Relaxed crystal structures

KSi2As2 (C2/m), relaxed in r2SCAN:
{"group": "C2/m", "cell": {"a": 12.964, "b": 3.7, "c": 10.469, "beta": 98.5}, "sites": [["K", "4i", 0.1088, 0, 0.3925], ["Si", "4i", 0.8363, 0, 0.19], ["Si", "4i", 0.908, 0, 0.9962], ["As", "4i", 0.3754, 0, 0.3265], ["As", "4i", 0.3497, 0, 0.8623]]}

KSi2As3 (C2/m), relaxed in r2SCAN:
{"group": "C2/m", "cell": {"a": 20.296, "b": 3.681, "c": 9.26, "beta": 110.26}, "sites": [["K", "4i", 0.9434, 0, 0.1547], ["Si", "4i", 0.8469, 0, 0.6847], ["Si", "4i", 0.7321, 0, 0.6878], ["As", "4i", 0.411, 0, 0.8133], ["As", "4i", 0.8432, 0, 0.4227], ["As", "4i", 0.7123, 0, 0.9278]]}

RbGaSi3As4 (Cm), relaxed in r2SCAN:
{"group": "Cm", "cell": {"a": 20.406, "b": 3.768, "c": 6.454, "beta": 97.73}, "sites": [["Rb", "2a", 0.3626, 0, 0.121], ["Ga", "2a", 0.1744, 0, 0.0551], ["Si", "2a", 0.0569, 0, 0.0066], ["Si", "2a", 0.5603, 0, 0.5178], ["Si", "2a", 0.6789, 0, 0.5677], ["As", "2a", 0.0082, 0, 0.3274], ["As", "2a", 0.5025, 0, 0.8195], ["As", "2a", 0.2257, 0, 0.4201], ["As", "2a", 0.7276, 0, 0.913]]}

RbSi2As2 (C2/m), relaxed in r2SCAN:
{"group": "C2/m", "cell": {"a": 13.079, "b": 3.716, "c": 10.773, "beta": 98.55}, "sites": [["Rb", "4i", 0.1089, 0, 0.3924], ["Si", "4i", 0.8353, 0, 0.1845], ["Si", "4i", 0.9083, 0, 0.9972], ["As", "4i", 0.3728, 0, 0.3172], ["As", "4i", 0.3495, 0, 0.868]]}

CsGaSi3As4 (Cm), relaxed in r2SCAN:
{"group": "Cm", "cell": {"a": 21.149, "b": 3.779, "c": 6.457, "beta": 97.5}, "sites": [["Cs", "2a", 0.359, 0, 0.119], ["Ga", "2a", 0.1691, 0, 0.0511], ["Si", "2a", 0.0554, 0, 0.0042], ["Si", "2a", 0.5589, 0, 0.5145], ["Si", "2a", 0.673, 0, 0.5639], ["As", "2a", 0.0086, 0, 0.3261], ["As", "2a", 0.5033, 0, 0.8172], ["As", "2a", 0.2181, 0, 0.4161], ["As", "2a", 0.72, 0, 0.9081]]}

NaSi2As2 (C2/m), relaxed in r2SCAN:
{"group": "C2/m", "cell": {"a": 12.845, "b": 3.654, "c": 9.821, "beta": 98.15}, "sites": [["Na", "4i", 0.1127, 0, 0.3982], ["Si", "4i", 0.8371, 0, 0.1982], ["Si", "4i", 0.9075, 0, 0.9906], ["As", "4i", 0.3834, 0, 0.3418], ["As", "4i", 0.35, 0, 0.8451]]}

NaSi2As2 (C2/m), relaxed in r2SCAN:
{"group": "C2/m", "cell": {"a": 12.869, "b": 3.67, "c": 10.957, "beta": 114.72}, "sites": [["Na", "4i", 0.0888, 0, 0.3736], ["Si", "4i", 0.0883, 0, 0.9907], ["Si", "4i", 0.2534, 0, 0.1936], ["As", "4i", 0.226, 0, 0.6666], ["As", "4i", 0.4206, 0, 0.1514]]}
